Relaxed surfaces of VScO3 (Ibca)

Miller indices refer to the conventional cell with roughly a = 9.6 Å, b = 9.6 Å, c = 9.6 Å. A slab's termination, or an adsorbate's site, needn't be the most stable one. Unless it was free, the lattice is the bulk crystal's, which may come from another functional.

A (111) slab with H added as an adsorbate (HO72Sc24V24, net moment 49 μB), relaxed in r2SCAN+U with the first 40 atoms held:
121
Lattice="13.5407 0 0 -6.7662 11.8425 0 0 0 22.4714" pbc="T T F"
O 5.204 11.187 6.245
O -0.058 2.119 6.315
O -5.223 11.054 6.339
O 6.631 8.216 6.495
O 3.517 1.995 6.641
O 6.496 2.232 6.655
O 10.333 2.385 6.653
O 8.535 4.989 6.669
O 5.169 5.243 6.673
O -1.708 11.316 6.746
O -1.948 4.865 6.777
O 3.675 7.965 6.76
Sc 8.451 2.956 7.037
Sc 6.968 6.293 7.02
V -0.005 0.173 7.093
Sc 10.513 0.407 7.142
V 4.831 3.314 7.108
V 8.157 9.277 7.135
Sc 1.655 2.768 7.157
Sc 5.099 9.39 7.25
Sc 3.164 0.039 7.326
V 6.642 0.425 7.252
V -1.438 3.022 7.344
V -3.4 5.99 7.264
V 3.525 6.149 7.29
Sc -0.354 5.954 7.496
O 1.5 6.867 7.545
O -1.889 7.384 7.495
V 2.066 8.846 7.525
Sc -1.644 9.406 7.503
O 0.383 9.847 7.594
O 8.503 0.867 7.806
O 3.038 4.262 7.797
O 8.702 7.395 7.771
O 3.276 10.348 7.914
O 0.324 4.075 8.037
O -3.653 9.813 8.012
O 12.062 1.073 8.234
O 6.776 10.236 8.22
O 1.513 1.102 8.268
O 5.292 3.218 8.995
O 8.291 3.306 9.003
O 6.628 6.056 9.014
O 6.459 0.29 9.216
O -3.261 5.873 9.286
O 3.631 6.366 9.304
O 3.674 0.119 9.448
O -1.804 3.464 9.402
O -0.346 6.201 9.482
O 1.884 8.834 9.527
O 4.837 8.812 9.457
O -1.518 9.235 9.513
V 8.218 1.285 9.784
Sc 3.619 4.299 9.796
Sc 1.644 6.8 9.773
Sc 8.467 6.896 9.762
V -1.958 7.309 9.799
Sc 0.318 10.222 9.759
V -0.02 4.159 9.985
V 6.76 4.162 9.986
V -3.392 10.085 9.992
V 3.382 10.082 9.989
V 1.942 1.015 10.179
Sc 5.05 1.427 10.222
Sc 11.889 1.523 10.196
Sc 9.908 3.996 10.16
V 5.303 7.038 10.193
Sc 6.443 9.948 10.202
O 0.318 2.148 10.487
O -3.678 8.181 10.542
O -5.264 10.911 10.463
O 4.875 11.324 10.461
O 1.915 11.352 10.523
O 1.786 4.856 10.571
O 9.892 1.951 10.671
O 3.233 2.437 10.651
O 7.067 8.033 10.755
O 6.911 2.283 10.95
O 5.237 5.017 10.967
O 8.243 5.111 10.97
O -1.508 7.193 11.735
O -0.024 9.94 11.747
O 1.434 7.207 11.761
O -0.335 4.3 11.948
O -3.132 10.349 11.968
O 3.478 9.813 12.068
O 4.901 0.904 12.184
O 10.488 4.075 12.154
O 5.009 7.457 12.154
O 12.012 1.457 12.43
O 6.364 10.279 12.387
O 1.793 0.919 12.482
Sc 0.346 2.359 12.494
Sc -5.144 10.766 12.468
V 4.7 11.307 12.453
V 1.503 5.21 12.57
V 10.02 2.154 12.681
V 3.413 2.347 12.739
V 6.865 7.92 12.722
Sc -3.188 8.298 12.652
Sc 1.664 10.781 12.722
Sc -1.75 5.52 12.787
Sc 3.014 7.895 12.813
V -0.024 8.212 12.836
V -1.387 10.925 12.841
V 8.673 5.003 12.864
Sc 6.582 2.029 12.962
Sc 5.088 5.333 12.959
O 9.851 0.35 13.219
O 8.469 8.838 13.235
O 8.4 3.08 13.305
O 1.8 3.496 13.309
O 7.037 6.11 13.312
O -3.535 6.319 13.347
O 5.141 3.369 13.386
O 3.202 5.945 13.372
O 6.921 0.085 13.522
O -1.55 9.109 13.636
O 1.536 8.957 13.719
O 0.026 6.221 13.835
H 0.275 6.307 14.76

A (111) slab with H added as an adsorbate (HO72Sc24V24, net moment 49 μB), relaxed in r2SCAN+U with the first 40 atoms held:
121
Lattice="13.5407 0 0 -6.7662 11.8425 0 0 0 22.4714" pbc="T T F"
O 5.204 11.187 6.245
O -0.058 2.119 6.315
O -5.223 11.054 6.339
O 6.631 8.216 6.495
O 3.517 1.995 6.641
O 6.496 2.232 6.655
O 10.333 2.385 6.653
O 8.535 4.989 6.669
O 5.169 5.243 6.673
O -1.708 11.316 6.746
O -1.948 4.865 6.777
O 3.675 7.965 6.76
Sc 8.451 2.956 7.037
Sc 6.968 6.293 7.02
V -0.005 0.173 7.093
Sc 10.513 0.407 7.142
V 4.831 3.314 7.108
V 8.157 9.277 7.135
Sc 1.655 2.768 7.157
Sc 5.099 9.39 7.25
Sc 3.164 0.039 7.326
V 6.642 0.425 7.252
V -1.438 3.022 7.344
V -3.4 5.99 7.264
V 3.525 6.149 7.29
Sc -0.354 5.954 7.496
O 1.5 6.867 7.545
O -1.889 7.384 7.495
V 2.066 8.846 7.525
Sc -1.644 9.406 7.503
O 0.383 9.847 7.594
O 8.503 0.867 7.806
O 3.038 4.262 7.797
O 8.702 7.395 7.771
O 3.276 10.348 7.914
O 0.324 4.075 8.037
O -3.653 9.813 8.012
O 12.062 1.073 8.234
O 6.776 10.236 8.22
O 1.513 1.102 8.268
O 5.241 3.182 8.99
O 8.34 3.281 9.001
O 6.616 6.08 9.015
O 6.463 0.271 9.221
O -3.255 5.874 9.277
O 3.636 6.373 9.289
O -1.794 3.458 9.409
O 3.678 0.125 9.453
O -0.347 6.201 9.491
O 1.878 8.839 9.519
O 4.833 8.82 9.469
O -1.529 9.24 9.513
V 8.227 1.274 9.78
Sc 3.619 4.315 9.79
Sc 1.659 6.794 9.764
Sc 8.454 6.883 9.758
V -1.966 7.306 9.791
Sc 0.31 10.197 9.773
V -0.007 4.156 9.986
V 6.766 4.162 9.988
V -3.397 10.083 9.984
V 3.374 10.079 9.998
V 1.954 1.012 10.173
Sc 5.065 1.445 10.189
Sc 11.884 1.522 10.197
Sc 9.912 3.995 10.17
V 5.3 7.041 10.194
Sc 6.439 9.956 10.205
O 0.331 2.123 10.493
O -3.701 8.177 10.531
O -5.252 10.921 10.469
O 4.863 11.326 10.46
O 1.786 4.859 10.574
O 1.881 11.329 10.56
O 9.895 1.937 10.689
O 3.24 2.45 10.697
O 7.061 8.038 10.766
O 6.911 2.252 10.951
O 5.188 5.041 10.98
O 8.299 5.145 10.988
O 1.563 7.233 11.726
O -1.538 7.263 11.727
O -0.061 9.823 11.799
O -0.321 4.25 11.947
O -3.13 10.288 11.983
O 3.488 9.817 12.076
O 4.828 0.968 12.197
O 10.507 4.055 12.18
O 5.023 7.459 12.189
O 12.032 1.459 12.438
O 6.386 10.344 12.384
O 1.881 0.932 12.488
Sc 0.347 2.36 12.477
Sc -5.135 10.755 12.473
V 4.698 11.314 12.457
V 1.472 5.286 12.604
Sc -3.246 8.246 12.612
V 10.021 2.165 12.693
V 3.398 2.342 12.71
V 6.878 7.863 12.73
Sc 1.661 10.783 12.74
V -1.385 10.974 12.71
Sc -1.674 5.555 12.781
V 0.075 8.085 12.845
Sc 6.582 2.053 12.941
V 8.708 4.993 12.86
Sc 5.073 5.355 12.942
Sc 3.053 7.913 12.855
O 9.867 0.347 13.236
O 1.934 3.457 13.209
O 8.455 8.83 13.24
O 8.378 3.086 13.309
O 4.989 3.336 13.328
O 7.031 6.077 13.328
O -3.518 6.323 13.348
O 3.195 5.936 13.371
O 6.948 0.151 13.453
O 0.056 6.256 13.609
O 1.553 8.976 13.75
O -1.58 9.055 13.82
H -1.477 9.059 14.774

A (111) slab with H added as an adsorbate (HO72Sc24V24, net moment 49 μB), relaxed in r2SCAN+U with the first 40 atoms held:
121
Lattice="13.5407 0 0 -6.7662 11.8425 0 0 0 22.4714" pbc="T T F"
O 5.204 11.187 6.245
O -0.058 2.119 6.315
O -5.223 11.054 6.339
O 6.631 8.216 6.495
O 3.517 1.995 6.641
O 6.496 2.232 6.655
O 10.333 2.385 6.653
O 8.535 4.989 6.669
O 5.169 5.243 6.673
O -1.708 11.316 6.746
O -1.948 4.865 6.777
O 3.675 7.965 6.76
Sc 8.451 2.956 7.037
Sc 6.968 6.293 7.02
V -0.005 0.173 7.093
Sc 10.513 0.407 7.142
V 4.831 3.314 7.108
V 8.157 9.277 7.135
Sc 1.655 2.768 7.157
Sc 5.099 9.39 7.25
Sc 3.164 0.039 7.326
V 6.642 0.425 7.252
V -1.438 3.022 7.344
V -3.4 5.99 7.264
V 3.525 6.149 7.29
Sc -0.354 5.954 7.496
O 1.5 6.867 7.545
O -1.889 7.384 7.495
V 2.066 8.846 7.525
Sc -1.644 9.406 7.503
O 0.383 9.847 7.594
O 8.503 0.867 7.806
O 3.038 4.262 7.797
O 8.702 7.395 7.771
O 3.276 10.348 7.914
O 0.324 4.075 8.037
O -3.653 9.813 8.012
O 12.062 1.073 8.234
O 6.776 10.236 8.22
O 1.513 1.102 8.268
O 5.287 3.215 8.996
O 8.293 3.302 9.005
O 6.625 6.051 9.013
O 6.459 0.279 9.221
O -3.263 5.866 9.282
O 3.643 6.367 9.294
O -1.796 3.458 9.404
O 3.676 0.129 9.451
O -0.345 6.201 9.49
O 1.882 8.837 9.516
O 4.839 8.812 9.464
O -1.53 9.237 9.511
V 8.219 1.273 9.786
Sc 3.615 4.317 9.79
Sc 1.658 6.799 9.768
Sc 8.462 6.882 9.752
V -1.964 7.312 9.792
Sc 0.308 10.197 9.793
V -0.006 4.159 9.986
V 6.764 4.159 9.983
V -3.399 10.084 9.994
V 3.374 10.079 9.995
V 1.953 1.014 10.175
Sc 5.061 1.435 10.209
Sc 11.888 1.519 10.197
Sc 9.92 3.992 10.173
V 5.306 7.04 10.193
Sc 6.442 9.954 10.206
O 0.333 2.131 10.487
O -3.703 8.17 10.524
O -5.262 10.928 10.466
O 1.896 11.34 10.539
O 4.869 11.324 10.455
O 1.791 4.859 10.569
O 9.893 1.944 10.673
O 3.247 2.458 10.681
O 7.067 8.03 10.757
O 6.905 2.283 10.946
O 5.237 5.016 10.969
O 8.243 5.104 10.973
O 1.571 7.229 11.728
O -1.539 7.264 11.721
O -0.002 9.794 11.783
O -0.323 4.255 11.941
O -3.16 10.28 11.97
O 3.488 9.81 12.07
O 4.825 0.994 12.206
O 10.503 4.069 12.157
O 5.03 7.448 12.17
O 12.037 1.463 12.426
O 6.384 10.324 12.378
V 4.696 11.31 12.45
O 1.88 0.939 12.47
Sc 0.351 2.365 12.474
Sc -5.134 10.758 12.472
V 1.472 5.287 12.608
Sc -3.238 8.26 12.61
V 10.027 2.157 12.686
V 3.408 2.348 12.709
V 6.882 7.874 12.72
V -1.392 10.984 12.729
Sc -1.671 5.562 12.781
V 0.084 8.09 12.847
Sc 1.651 10.776 12.752
V 8.707 4.999 12.858
Sc 5.084 5.357 12.949
Sc 3.052 7.917 12.86
Sc 6.593 2.061 12.953
O 9.885 0.348 13.226
O 1.929 3.462 13.21
O 8.453 8.828 13.244
O 8.396 3.094 13.307
O 4.993 3.358 13.343
O 7.041 6.087 13.325
O -3.521 6.322 13.34
O 7.014 0.2 13.446
O 3.209 5.931 13.363
O 0.058 6.255 13.606
O -1.571 9.03 13.819
O 1.566 8.962 13.773
H -1.467 9.059 14.772

A (111) slab with H added as an adsorbate (HO72Sc24V24, net moment 49 μB), relaxed in r2SCAN+U with the first 40 atoms held:
121
Lattice="13.5407 0 0 -6.7662 11.8425 0 0 0 22.4714" pbc="T T F"
O 5.204 11.187 6.245
O -0.058 2.119 6.315
O -5.223 11.054 6.339
O 6.631 8.216 6.495
O 3.517 1.995 6.641
O 6.496 2.232 6.655
O 10.333 2.385 6.653
O 8.535 4.989 6.669
O 5.169 5.243 6.673
O -1.708 11.316 6.746
O -1.948 4.865 6.777
O 3.675 7.965 6.76
Sc 8.451 2.956 7.037
Sc 6.968 6.293 7.02
V -0.005 0.173 7.093
Sc 10.513 0.407 7.142
V 4.831 3.314 7.108
V 8.157 9.277 7.135
Sc 1.655 2.768 7.157
Sc 5.099 9.39 7.25
Sc 3.164 0.039 7.326
V 6.642 0.425 7.252
V -1.438 3.022 7.344
V -3.4 5.99 7.264
V 3.525 6.149 7.29
Sc -0.354 5.954 7.496
O 1.5 6.867 7.545
O -1.889 7.384 7.495
V 2.066 8.846 7.525
Sc -1.644 9.406 7.503
O 0.383 9.847 7.594
O 8.503 0.867 7.806
O 3.038 4.262 7.797
O 8.702 7.395 7.771
O 3.276 10.348 7.914
O 0.324 4.075 8.037
O -3.653 9.813 8.012
O 12.062 1.073 8.234
O 6.776 10.236 8.22
O 1.513 1.102 8.268
O 5.189 3.137 8.993
O 8.389 3.264 9
O 6.607 6.109 9.024
O 6.464 0.278 9.217
O -3.251 5.884 9.273
O 3.626 6.373 9.289
O -1.792 3.463 9.415
O 3.674 0.125 9.454
O -0.341 6.201 9.484
O 1.884 8.835 9.531
O 4.831 8.818 9.473
O -1.527 9.243 9.512
V 8.237 1.284 9.775
Sc 3.618 4.301 9.788
Sc 1.656 6.795 9.767
Sc 8.458 6.891 9.773
V -1.965 7.31 9.797
Sc 0.314 10.216 9.763
V -0.012 4.161 9.97
V 6.768 4.16 9.995
V -3.395 10.083 9.984
V 3.379 10.085 9.99
V 1.953 1.018 10.166
Sc 5.068 1.435 10.197
Sc 11.882 1.525 10.197
Sc 9.908 4.009 10.173
V 5.29 7.034 10.195
Sc 6.438 9.947 10.2
O 0.331 2.131 10.494
O -3.692 8.197 10.544
O -5.268 10.937 10.48
O 1.919 11.346 10.53
O 4.879 11.326 10.473
O 1.777 4.86 10.568
O 9.906 1.948 10.712
O 3.231 2.438 10.723
O 7.041 8.037 10.784
O 6.917 2.212 10.974
O 5.14 5.061 10.998
O 8.349 5.176 11.004
O -1.509 7.226 11.716
O 1.532 7.205 11.779
O -0.025 9.938 11.754
O -0.328 4.264 11.949
O -3.132 10.36 11.973
O 3.478 9.826 12.077
O 4.807 0.943 12.239
O 10.515 4.049 12.224
O 4.954 7.424 12.227
O 12.064 1.432 12.442
O 6.368 10.25 12.399
O 1.865 0.947 12.54
Sc 0.348 2.364 12.471
Sc -5.132 10.765 12.478
V 4.71 11.335 12.466
V 1.339 5.275 12.584
Sc -3.179 8.286 12.65
V 9.989 2.194 12.7
V 3.407 2.335 12.722
V 6.859 7.987 12.738
Sc 1.654 10.818 12.703
Sc -1.688 5.562 12.835
Sc 3.015 8.01 12.848
V -1.402 10.901 12.843
Sc 6.56 2.036 12.947
V 8.725 5.014 12.865
Sc 5.198 5.383 12.917
V -0.017 8.168 12.877
O 9.875 0.36 13.228
O 1.951 3.523 13.186
O 8.354 3.09 13.317
O 4.989 3.361 13.33
O 7.041 6.143 13.3
O 8.472 8.857 13.251
O -3.511 6.35 13.369
O 6.897 0.117 13.484
O -1.545 9.117 13.638
O 3.215 5.988 13.674
O 0.05 6.198 13.679
O 1.541 9.013 13.73
H 2.937 5.598 14.508

A (111) slab with H added as an adsorbate (HO72Sc24V24, net moment 49 μB), relaxed in r2SCAN+U with the first 40 atoms held:
121
Lattice="13.5407 0 0 -6.7662 11.8425 0 0 0 22.4714" pbc="T T F"
O 5.204 11.187 6.245
O -0.058 2.119 6.315
O -5.223 11.054 6.339
O 6.631 8.216 6.495
O 3.517 1.995 6.641
O 6.496 2.232 6.655
O 10.333 2.385 6.653
O 8.535 4.989 6.669
O 5.169 5.243 6.673
O -1.708 11.316 6.746
O -1.948 4.865 6.777
O 3.675 7.965 6.76
Sc 8.451 2.956 7.037
Sc 6.968 6.293 7.02
V -0.005 0.173 7.093
Sc 10.513 0.407 7.142
V 4.831 3.314 7.108
V 8.157 9.277 7.135
Sc 1.655 2.768 7.157
Sc 5.099 9.39 7.25
Sc 3.164 0.039 7.326
V 6.642 0.425 7.252
V -1.438 3.022 7.344
V -3.4 5.99 7.264
V 3.525 6.149 7.29
Sc -0.354 5.954 7.496
O 1.5 6.867 7.545
O -1.889 7.384 7.495
V 2.066 8.846 7.525
Sc -1.644 9.406 7.503
O 0.383 9.847 7.594
O 8.503 0.867 7.806
O 3.038 4.262 7.797
O 8.702 7.395 7.771
O 3.276 10.348 7.914
O 0.324 4.075 8.037
O -3.653 9.813 8.012
O 12.062 1.073 8.234
O 6.776 10.236 8.22
O 1.513 1.102 8.268
O 5.262 3.199 9
O 8.308 3.291 9.006
O 6.627 6.071 9.018
O 6.464 0.288 9.219
O -3.258 5.884 9.286
O 3.635 6.375 9.292
O -1.845 3.436 9.358
O 3.678 0.129 9.451
O -0.335 6.24 9.491
O 1.89 8.834 9.535
O 4.838 8.822 9.464
O -1.52 9.247 9.515
V 8.228 1.286 9.778
Sc 3.612 4.321 9.79
Sc 1.644 6.796 9.789
Sc 8.469 6.9 9.763
V -1.952 7.307 9.798
Sc 0.32 10.216 9.754
V -0.016 4.181 10.032
V 6.764 4.167 9.988
V -3.39 10.085 9.985
V 3.386 10.089 9.991
V 1.948 1.024 10.175
Sc 5.061 1.436 10.203
Sc 11.894 1.548 10.184
Sc 9.921 3.995 10.15
V 5.305 7.044 10.186
Sc 6.443 9.96 10.197
O 0.331 2.12 10.53
O -3.677 8.191 10.55
O -5.259 10.933 10.472
O 4.878 11.336 10.468
O 1.917 11.351 10.526
O 9.888 1.95 10.701
O 3.25 2.45 10.708
O 1.854 4.906 10.686
O 7.065 8.048 10.758
O 6.905 2.258 10.963
O 5.21 5.039 10.974
O 8.269 5.134 10.978
O -0.03 9.955 11.749
O -1.497 7.206 11.754
O 1.439 7.23 11.793
O -3.122 10.358 11.966
O -0.259 4.297 12.126
O 3.484 9.833 12.076
O 4.832 0.929 12.209
O 10.507 4.077 12.167
O 5.001 7.465 12.164
O 6.375 10.284 12.396
O 1.885 0.936 12.519
O 12.033 1.464 12.454
Sc 0.353 2.378 12.504
Sc -5.131 10.765 12.471
V 4.709 11.33 12.457
V 1.545 5.259 12.61
Sc -3.18 8.295 12.65
V 10.018 2.178 12.693
V 3.414 2.316 12.725
V 6.863 7.952 12.724
Sc 1.669 10.809 12.704
Sc -1.727 5.527 12.802
Sc 3.013 7.937 12.833
V -0.02 8.232 12.847
V -1.397 10.92 12.845
Sc 6.574 2.047 12.948
V 8.683 5.02 12.856
Sc 5.092 5.388 12.934
O 9.859 0.368 13.229
O 8.479 8.854 13.236
O 8.374 3.097 13.306
O 5.005 3.343 13.306
O 1.987 3.451 13.253
O 7.025 6.122 13.309
O 3.206 5.979 13.419
O -3.531 6.331 13.359
O 6.905 0.123 13.485
O -1.551 9.135 13.649
O 1.535 9.002 13.728
O 0.037 6.275 13.873
H 0.267 6.391 14.799

A (111) slab with H added as an adsorbate (HO72Sc24V24, net moment 49 μB), relaxed in r2SCAN+U with the first 40 atoms held:
121
Lattice="13.5407 0 0 -6.7662 11.8425 0 0 0 22.4714" pbc="T T F"
O 5.204 11.187 6.245
O -0.058 2.119 6.315
O -5.223 11.054 6.339
O 6.631 8.216 6.495
O 3.517 1.995 6.641
O 6.496 2.232 6.655
O 10.333 2.385 6.653
O 8.535 4.989 6.669
O 5.169 5.243 6.673
O -1.708 11.316 6.746
O -1.948 4.865 6.777
O 3.675 7.965 6.76
Sc 8.451 2.956 7.037
Sc 6.968 6.293 7.02
V -0.005 0.173 7.093
Sc 10.513 0.407 7.142
V 4.831 3.314 7.108
V 8.157 9.277 7.135
Sc 1.655 2.768 7.157
Sc 5.099 9.39 7.25
Sc 3.164 0.039 7.326
V 6.642 0.425 7.252
V -1.438 3.022 7.344
V -3.4 5.99 7.264
V 3.525 6.149 7.29
Sc -0.354 5.954 7.496
O 1.5 6.867 7.545
O -1.889 7.384 7.495
V 2.066 8.846 7.525
Sc -1.644 9.406 7.503
O 0.383 9.847 7.594
O 8.503 0.867 7.806
O 3.038 4.262 7.797
O 8.702 7.395 7.771
O 3.276 10.348 7.914
O 0.324 4.075 8.037
O -3.653 9.813 8.012
O 12.062 1.073 8.234
O 6.776 10.236 8.22
O 1.513 1.102 8.268
O 5.188 3.138 8.993
O 8.379 3.267 8.997
O 6.611 6.102 9.019
O 6.465 0.271 9.22
O -3.252 5.877 9.266
O 3.626 6.378 9.29
O -1.789 3.462 9.42
O 3.674 0.12 9.453
O -0.339 6.206 9.487
O 1.888 8.84 9.517
O 4.833 8.817 9.474
O -1.521 9.242 9.514
V 8.234 1.294 9.77
Sc 3.619 4.305 9.795
Sc 1.655 6.803 9.766
Sc 8.46 6.886 9.768
V -1.972 7.303 9.78
Sc 0.316 10.203 9.751
V -0.006 4.164 9.988
V 6.764 4.16 10.002
V -3.395 10.077 9.98
V 3.385 10.073 9.99
V 1.952 1.01 10.17
Sc 5.064 1.432 10.198
Sc 11.882 1.525 10.196
Sc 9.905 4.005 10.168
V 5.305 7.03 10.183
Sc 6.443 9.951 10.205
O 0.332 2.128 10.497
O -3.694 8.193 10.532
O -5.257 10.923 10.475
O 1.906 11.345 10.543
O 4.866 11.32 10.472
O 1.782 4.886 10.6
O 9.899 1.942 10.701
O 3.233 2.435 10.723
O 7.057 8.039 10.777
O 6.916 2.213 10.97
O 5.138 5.064 10.994
O 8.354 5.181 11.008
O -1.575 7.183 11.701
O 1.525 7.304 11.759
O 0.044 9.829 11.765
O -0.322 4.258 11.961
O -3.117 10.331 11.974
O 3.457 9.81 12.105
O 4.827 0.897 12.221
O 10.506 4.039 12.211
O 5.015 7.47 12.203
O 12.04 1.44 12.437
O 6.377 10.325 12.395
O 1.869 0.93 12.518
Sc 0.344 2.365 12.477
Sc -5.138 10.755 12.477
V 4.712 11.33 12.465
V 1.443 5.303 12.62
Sc -3.193 8.262 12.648
Sc 1.688 10.86 12.632
V 9.996 2.192 12.697
V 3.39 2.315 12.721
V 6.89 7.883 12.736
Sc -1.703 5.53 12.82
Sc 3.107 7.879 12.825
V -0.058 8.065 12.819
V -1.39 10.85 12.801
Sc 6.556 2.011 12.938
V 8.705 4.995 12.874
Sc 5.084 5.345 12.938
O 9.861 0.359 13.234
O 1.941 3.474 13.191
O 8.47 8.843 13.241
O 8.353 3.063 13.318
O 4.99 3.31 13.315
O 7.022 6.09 13.333
O 3.193 5.95 13.381
O -3.523 6.323 13.389
O 6.915 0.067 13.458
O 0.028 6.269 13.648
O -1.511 9.08 13.644
O 1.587 8.996 13.919
H 1.351 9.047 14.849

A (111) slab with H added as an adsorbate (HO72Sc24V24, net moment 49 μB), relaxed in r2SCAN+U with the first 40 atoms held:
121
Lattice="13.5407 0 0 -6.7662 11.8425 0 0 0 22.4714" pbc="T T F"
O 5.204 11.187 6.245
O -0.058 2.119 6.315
O -5.223 11.054 6.339
O 6.631 8.216 6.495
O 3.517 1.995 6.641
O 6.496 2.232 6.655
O 10.333 2.385 6.653
O 8.535 4.989 6.669
O 5.169 5.243 6.673
O -1.708 11.316 6.746
O -1.948 4.865 6.777
O 3.675 7.965 6.76
Sc 8.451 2.956 7.037
Sc 6.968 6.293 7.02
V -0.005 0.173 7.093
Sc 10.513 0.407 7.142
V 4.831 3.314 7.108
V 8.157 9.277 7.135
Sc 1.655 2.768 7.157
Sc 5.099 9.39 7.25
Sc 3.164 0.039 7.326
V 6.642 0.425 7.252
V -1.438 3.022 7.344
V -3.4 5.99 7.264
V 3.525 6.149 7.29
Sc -0.354 5.954 7.496
O 1.5 6.867 7.545
O -1.889 7.384 7.495
V 2.066 8.846 7.525
Sc -1.644 9.406 7.503
O 0.383 9.847 7.594
O 8.503 0.867 7.806
O 3.038 4.262 7.797
O 8.702 7.395 7.771
O 3.276 10.348 7.914
O 0.324 4.075 8.037
O -3.653 9.813 8.012
O 12.062 1.073 8.234
O 6.776 10.236 8.22
O 1.513 1.102 8.268
O 5.275 3.202 8.998
O 8.283 3.296 9.004
O 6.626 6.043 9.004
O 6.459 0.278 9.219
O -3.265 5.866 9.278
O 3.63 6.366 9.295
O 3.673 0.121 9.45
O -1.791 3.459 9.415
O -0.341 6.204 9.485
O 1.883 8.837 9.515
O 4.833 8.807 9.458
O -1.525 9.239 9.512
V 8.22 1.289 9.775
Sc 3.607 4.314 9.794
Sc 1.649 6.805 9.772
Sc 8.461 6.886 9.761
V -1.975 7.303 9.785
Sc 0.316 10.198 9.76
V -0.011 4.161 9.991
V 6.762 4.155 9.982
V -3.398 10.075 9.987
V 3.388 10.075 10.002
V 1.948 1.004 10.177
Sc 5.057 1.421 10.216
Sc 11.888 1.51 10.209
Sc 9.915 3.997 10.18
V 5.311 7.029 10.171
Sc 6.431 9.941 10.215
O 0.336 2.126 10.491
O -3.696 8.186 10.529
O -5.267 10.925 10.479
O 4.871 11.318 10.48
O 1.896 11.352 10.538
O 1.79 4.881 10.59
O 9.891 1.942 10.655
O 3.249 2.446 10.695
O 7.062 8.019 10.736
O 6.896 2.261 10.952
O 5.233 5.012 10.954
O 8.227 5.111 10.963
O -1.573 7.178 11.697
O 1.512 7.286 11.759
O 0.035 9.818 11.762
O -0.313 4.268 11.952
O -3.117 10.33 11.964
O 10.464 4.095 12.146
O 5 7.43 12.132
O 3.397 9.741 12.065
O 4.833 0.901 12.202
O 6.414 10.113 12.382
O 1.878 0.927 12.497
O 12.039 1.565 12.463
Sc 0.353 2.372 12.478
Sc -5.151 10.74 12.483
V 4.678 11.375 12.506
V 1.446 5.304 12.626
Sc 1.697 10.836 12.639
V 10.048 2.15 12.677
V 3.405 2.321 12.71
V 6.855 8.029 12.714
Sc -3.183 8.261 12.655
Sc -1.718 5.52 12.812
Sc 3.104 7.877 12.812
V -0.06 8.055 12.824
V -1.387 10.847 12.801
V 8.663 5.027 12.867
Sc 5.12 5.363 12.928
Sc 6.594 2.027 12.952
O 1.961 3.473 13.19
O 9.788 0.364 13.277
O 8.339 3.114 13.298
O 5.011 3.317 13.291
O 7.013 6.139 13.303
O -5.035 8.834 13.258
O 6.899 0.067 13.446
O 3.214 5.927 13.356
O -3.531 6.325 13.374
O 0.025 6.26 13.649
O -1.511 9.079 13.648
O 1.576 8.976 13.927
H 1.339 9.021 14.857
